Relaxed structures: amorphous Zr84Y16 oxide

A learned potential made each cell by melting and quenching, and DFT then relaxed it at 0 K.

A cell of the glass, with its volume free (O67Y6Zr29), relaxed in r2SCAN+rVV10:
102
Lattice="11.0224 0 0 0 11.0224 0 0 0 11.0224" pbc="T T T"
O 10.247 1.237 0.004
O 3.182 8.199 0.113
O 0.651 7.372 0.194
O 1.507 4.984 0.632
Zr 7.598 5.548 0.624
O 2.163 2.48 0.678
O 9.648 5.912 0.74
O 4.041 5.934 0.84
Y 6.886 10.035 0.996
Zr 4.128 1.391 1.25
O 7.574 7.714 1.296
Zr 9.914 7.941 1.337
O 3.343 10.591 1.308
O 0.409 9.556 1.358
O 9.045 10.164 1.41
O 6.165 1.232 1.543
O 8.569 3.608 1.522
Zr 2.152 6.932 1.456
O 4.021 3.498 1.735
O 6.235 4.587 1.695
Zr 9.945 4.988 2.644
O 0.204 6.756 2.655
Zr 1.723 10.446 2.728
Zr 4.743 5.257 2.836
O 2.549 8.422 2.841
O 0.179 3.478 2.891
Zr 2.178 3.472 2.868
O 0.009 0.801 2.976
O 2.767 1.426 2.959
Y 7.042 2.796 3.032
O 2.68 5.487 3.036
O 8.108 5.885 3.012
O 5.17 7.29 3.139
O 7.099 9.777 3.332
Zr 7.187 7.719 3.382
O 9.288 8.34 3.418
Zr 9.585 10.45 3.386
O 8.227 0.983 3.935
O 0.359 9.549 4.045
O 8.834 3.553 4.122
O 3.82 3.533 4.322
Zr 10.401 2.221 4.463
O 6.202 4.547 4.471
Zr 3.621 8.322 4.508
O 2.996 10.412 4.525
O 5.427 1.313 4.616
O 10.095 5.713 4.731
Zr 11.021 7.657 4.695
Zr 3.41 1.346 4.919
O 1.446 2.535 4.945
Zr 6.694 10.907 5.049
Zr 8.174 5.228 5.196
O 7.308 7.056 5.323
O 5.376 9.31 5.397
O 10.153 0.456 5.489
O 4.308 6.614 5.519
O 1.901 7.696 5.506
Zr 4.63 4.603 5.973
O 9.952 8.034 6.321
O 10.258 3.049 6.416
O 2.768 4.609 6.636
O 7.638 0.037 6.847
O 3.04 1.734 6.867
Y 5.856 7.718 6.865
Zr 1.378 3.148 7.015
O 7.89 4.739 7.156
O 5.479 3.213 7.285
Zr 9.672 0.809 7.384
Y 2.344 6.665 7.478
O 5.223 5.813 7.714
O 0.537 4.805 7.949
O 5.057 0.141 8.145
O 7.49 8.501 8.118
O 0.417 1.671 8.163
Zr 9.585 4.073 8.233
Zr 9.681 8.039 8.287
O 3.935 8.16 8.336
Zr 4.29 2.012 8.478
O 8.675 2.209 8.517
O 9.96 10.211 8.534
O 0.627 7.457 8.599
Zr 6.38 4.547 8.719
Zr 6.765 10.288 8.746
O 9.496 6.079 8.973
O 2.481 3.047 9.091
O 2.899 5.828 9.521
O 5.032 3.515 9.855
O 10.604 3.7 10.05
O 7.931 4.232 9.986
Zr 0.314 5.816 10.004
Y 3.352 10.045 10.023
Zr 4.488 7.17 10.062
O 1.33 10.989 10.094
Zr 0.897 2.04 10.166
O 6.279 6.152 10.154
O 7.648 0.162 10.256
O 4.087 1.099 10.316
O 5.623 9.271 10.263
O 9.511 8.53 10.42
Zr 10.494 10.322 10.656
Y 8.396 2.247 10.8
Zr 3.246 4.212 10.824

A cell of the glass, with its volume free (O67Y6Zr29), relaxed in r2SCAN+rVV10:
102
Lattice="10.8258 0 0 0 10.8258 0 0 0 10.8258" pbc="T T T"
Zr 8.025 0.23 0.119
O 6.512 9.762 0.079
O 8.56 2.301 0.18
Zr 4.545 10.635 0.322
O 0.918 4.831 0.363
Zr 7.756 6.235 0.426
Zr 0.939 9.004 0.682
O 0.844 2.23 0.986
Zr 6.78 2.99 1.245
Zr 4.241 7.059 1.288
Zr 10.158 3.535 1.358
O 4.611 9.004 1.431
O 9.294 10.182 1.426
O 3.281 3.042 1.507
O 5.997 6.046 1.698
O 10.791 7.492 1.76
O 2.376 7.847 1.949
O 1.583 10.381 1.927
O 3.164 5.467 2.052
O 4.133 0.618 2.287
O 7.245 1.025 2.283
Zr 2.178 1.463 2.335
O 8.349 6.665 2.326
O 8.224 3.86 2.353
O 5.535 2.999 2.772
Zr 1.357 6.205 2.758
O 10.697 4.677 2.996
O 9.943 2.088 3.076
Zr 9.041 0.335 3.192
Zr 3.857 4.05 3.322
Y 3.523 9.496 3.34
Zr 9.635 7.925 3.398
O 4.682 7.493 3.483
Zr 6.642 6.722 3.603
O 7.604 8.69 3.602
O 2.283 2.88 3.81
Zr 5.972 1.32 3.987
O 10.249 9.772 4.051
O 2.114 0.365 4.421
Zr 9.19 3.703 4.383
O 5.29 5.216 4.383
O 0.563 7.165 4.405
O 2.624 5.653 4.576
O 7.75 0.152 4.816
O 4.95 10.658 4.855
O 7.255 2.613 4.965
O 7.716 5.157 5.065
O 4.588 2.712 5.162
O 8.928 7.407 5.256
O 3.278 8.754 5.426
Zr 4.171 6.831 5.579
O 6.165 7.544 5.559
Zr 2.586 1.967 5.667
Zr 7.637 8.993 5.666
O 9.698 2.389 5.832
O 10.167 4.908 5.827
Y 0.87 9.912 5.778
Zr 6.112 4.087 5.958
O 1.694 3.666 6.223
Zr 1.201 5.745 6.171
O 1.025 1.119 6.85
O 4.628 5.214 6.836
Zr 8.673 6.106 6.817
O 9.593 9.867 6.791
Zr 4.369 9.979 6.759
Y 8.249 1.032 6.881
O 6.474 10.102 7.027
O 2.538 6.904 7.071
O 3.711 1.058 7.183
Zr 0.11 3.113 7.473
O 10.45 7.087 7.544
O 2.238 9.592 7.63
O 7.094 5.022 7.696
O 7.897 7.929 7.672
O 6.715 2.517 7.794
O 4.735 8.071 7.861
O 1.085 4.982 8.22
O 9.486 4.67 8.265
O 9.331 2.07 8.456
Zr 9.734 8.758 8.591
Zr 2.767 7.982 8.839
Y 4.881 1.907 8.853
Y 5.188 5.6 8.916
Y 1.676 0.422 9.011
Zr 6.454 8.965 8.959
O 4.879 10.386 9.013
O 1.14 2.544 9.14
Zr 8.094 3.515 9.106
O 8.21 10.21 9.1
O 3.989 3.82 9.426
Zr 10.747 5.835 9.617
O 1.004 7.56 9.811
O 0.019 10.005 9.846
O 6.41 7.169 10.02
O 9.145 7.323 10.05
O 3.695 6.696 10.166
O 3.218 1.333 10.343
O 2.707 9.497 10.367
O 6.676 4.389 10.476
Zr 2.363 3.4 10.555
O 6.077 1.473 10.729
O 9.215 4.811 10.751

A cell of the glass, with its volume free (O67Y6Zr29), relaxed in r2SCAN+rVV10:
102
Lattice="10.8533 0 0 0 10.8533 0 0 0 10.8533" pbc="T T T"
O 9.014 5.49 0.173
Zr 2.934 8.14 0.157
Y 8.584 7.822 0.297
O 4.316 1.613 0.394
O 5.659 4.905 0.845
O 6.67 9.207 0.923
O 1.607 9.553 0.854
O 8.008 2.751 0.992
O 2.377 4.351 1.214
O 4.451 7.356 1.265
O 9.97 9.969 1.256
Zr 5.619 0.227 1.377
Zr 9.322 1.195 1.533
O 10.723 2.767 1.584
Zr 7.542 4.759 1.644
Y 0.19 5.261 1.561
O 1.754 7.168 1.728
Zr 3.456 2.803 1.759
O 7.403 6.839 2.045
O 10.066 7.402 2.075
O 7.524 0.53 2.387
Zr 0.551 8.868 2.421
Y 3.405 5.867 2.598
Zr 5.853 8.089 2.59
O 4.585 9.816 2.714
O 2.204 1.609 2.789
O 4.918 1.462 2.894
O 9.185 5.03 2.999
O 4.238 3.902 3.218
O 9.891 1.032 3.439
O 6.956 3.99 3.44
Zr 0.486 2.578 3.622
O 1.087 4.522 3.703
Zr 3.357 0.135 3.877
O 5.114 6.721 3.864
Y 8.869 7.426 3.948
O 7.272 8.975 3.905
O 1.639 9.839 3.924
O 10.01 9.336 4.182
Zr 8.213 10.717 4.216
Zr 5.584 2.813 4.371
O 2.734 6.42 4.647
Zr 8.451 4.603 4.922
O 9.982 3.187 5.114
O 6.56 0.596 5.176
O 1.249 1.344 5.179
O 10.154 6.177 5.232
O 3.96 1.524 5.312
O 7.416 6.363 5.454
O 3.851 9.789 5.53
Zr 1.169 5.641 5.609
Zr 4.523 6.14 5.736
Zr 0.473 10.323 5.669
O 7.281 3.059 5.763
O 4.803 4.117 5.758
O 9.394 0.422 6.011
O 1.077 8.429 6.402
Zr 5.17 0.036 6.562
O 1.899 4.028 6.63
O 5.055 7.841 6.677
O 8.908 8.575 6.693
Zr 2.391 2.006 6.826
Zr 9.301 2.512 6.929
O 8.905 4.489 7.123
O 2.16 0 7.193
O 2.873 6.454 7.157
Zr 7.068 7.367 7.218
Zr 3.028 8.651 7.288
Y 5.917 3.481 7.535
O 6.715 9.617 7.525
O 4.528 1.626 7.73
O 0.233 1.97 7.681
O 6.018 5.688 7.667
Zr 8.566 10.368 7.792
O 7.736 1.458 7.939
O 0.394 5.972 7.868
Zr 10.482 7.892 7.889
O 10.571 9.988 8.152
O 4.455 9.863 8.287
O 8.678 6.852 8.537
Zr 2.322 4.953 8.647
O 4.21 4.301 8.781
O 2.298 2.714 8.878
Zr 9.612 5.141 9.005
O 9.377 3.127 9.139
O 2.148 8.802 9.129
Y 3.425 0.617 9.511
O 6.783 3.898 9.531
O 6.293 7.442 9.573
O 8.281 9.486 9.594
Zr 0.429 2.421 9.706
Zr 6.101 9.434 9.673
Zr 7.671 2.204 9.936
Zr 5.283 5.623 9.855
O 3.28 6.368 9.91
O 0.607 4.521 9.962
O 10.575 7.987 9.994
Zr 0.125 10.022 10.247
O 6.465 0.596 10.284
O 1.394 0.755 10.279
O 9.652 0.973 10.302
O 4.327 9.787 10.815

A cell of the glass, with its volume free (O67Y6Zr29), relaxed in r2SCAN+rVV10:
102
Lattice="10.7642 0 0 0 10.7642 0 0 0 10.7642" pbc="T T T"
Zr 1.707 2.387 0.159
Zr 7.608 3.466 0.221
O 3.571 3.664 0.497
Zr 7.563 7.932 0.607
Y 9.862 0.138 0.726
O 6.339 9.674 1.123
O 9.454 3.823 1.167
O 1.212 4.348 1.189
O 10.741 6.951 1.21
O 3.934 8.261 1.255
O 2.84 1.043 1.439
Zr 4.257 10.352 1.429
O 8.119 6.092 1.494
O 0.865 9.844 1.522
O 7.94 0.865 1.689
Zr 1.651 8.022 1.672
O 0.334 1.694 1.771
O 8.796 9.082 1.87
O 4.823 5.778 1.998
O 6.765 3.651 2.067
Zr 3.14 4.465 2.235
O 6.496 7.62 2.522
O 5.396 0.622 2.747
Zr 10.678 3.594 2.738
O 2.516 6.397 2.89
Zr 1.578 0.496 3.036
Zr 6.757 5.508 2.981
Zr 7.284 10.095 2.998
Y 9.516 7.36 3.114
O 3.014 9.601 3.079
Zr 4.461 7.572 3.172
O 1.879 3.097 3.351
Zr 6.121 2.341 3.543
O 4.375 3.476 3.462
O 10.643 5.418 3.643
O 0.701 8.197 3.77
O 5.623 9.193 4.222
O 10.704 0.054 4.403
O 9.744 2.899 4.433
O 8.07 6.327 4.422
O 8.363 8.931 4.404
O 7.466 0.904 4.59
O 7.051 3.978 4.562
O 2.689 0.994 4.685
O 5.55 6.431 4.713
Zr 1.433 6.478 4.826
O 3.261 7.632 4.974
Zr 3.006 2.986 5.166
Y 3.675 9.874 5.303
O 5.19 2.249 5.433
Zr 6.94 7.862 5.368
Zr 9.41 1.245 5.531
O 1.516 4.531 5.531
Y 9.393 4.852 5.584
O 10.448 7.07 5.752
Zr 10.674 9.141 5.773
O 4.027 4.693 5.981
Zr 5.995 4.158 6.323
O 1.727 9.684 6.418
O 8.957 10.078 6.591
Zr 4.13 6.676 6.675
O 5.227 8.52 6.67
Y 6.397 0.968 6.796
O 7.809 4.832 7.049
O 2.042 6.558 6.975
O 0.08 1.177 7.133
O 8.337 2.014 7.085
O 2.395 2.608 7.11
O 4.147 0.17 7.261
O 10.427 3.918 7.274
O 7.74 7.564 7.257
O 5.649 5.807 7.617
Zr 1.568 4.543 7.723
O 5.756 2.817 7.864
Zr 1.948 0.67 7.971
O 10.638 8.739 8.051
Zr 8.663 8.979 8.331
Zr 9.878 2.427 8.549
O 3.745 7.573 8.541
O 6.691 10.295 8.466
Zr 4.635 9.441 8.577
Zr 7.405 5.913 8.71
Zr 1.617 7.808 8.689
O 3.371 4.806 8.874
O 0.534 6.035 8.96
O 2.511 9.735 9.006
Zr 4.542 3.193 9.44
O 3.019 1.823 9.455
O 0.643 3.587 9.571
O 8.769 4.48 9.558
O 0.49 1.053 9.715
O 8.744 7.162 9.743
O 6.118 7.613 9.901
O 8.514 1.758 10.015
O 6.14 4.775 10.07
O 8.467 9.73 10.204
O 4.793 10.603 10.237
Y 4.33 6.397 10.399
Zr 6.849 0.358 10.459
O 5.986 2.181 10.615
O 2.154 7.278 10.577
Zr 10.413 5.376 10.65
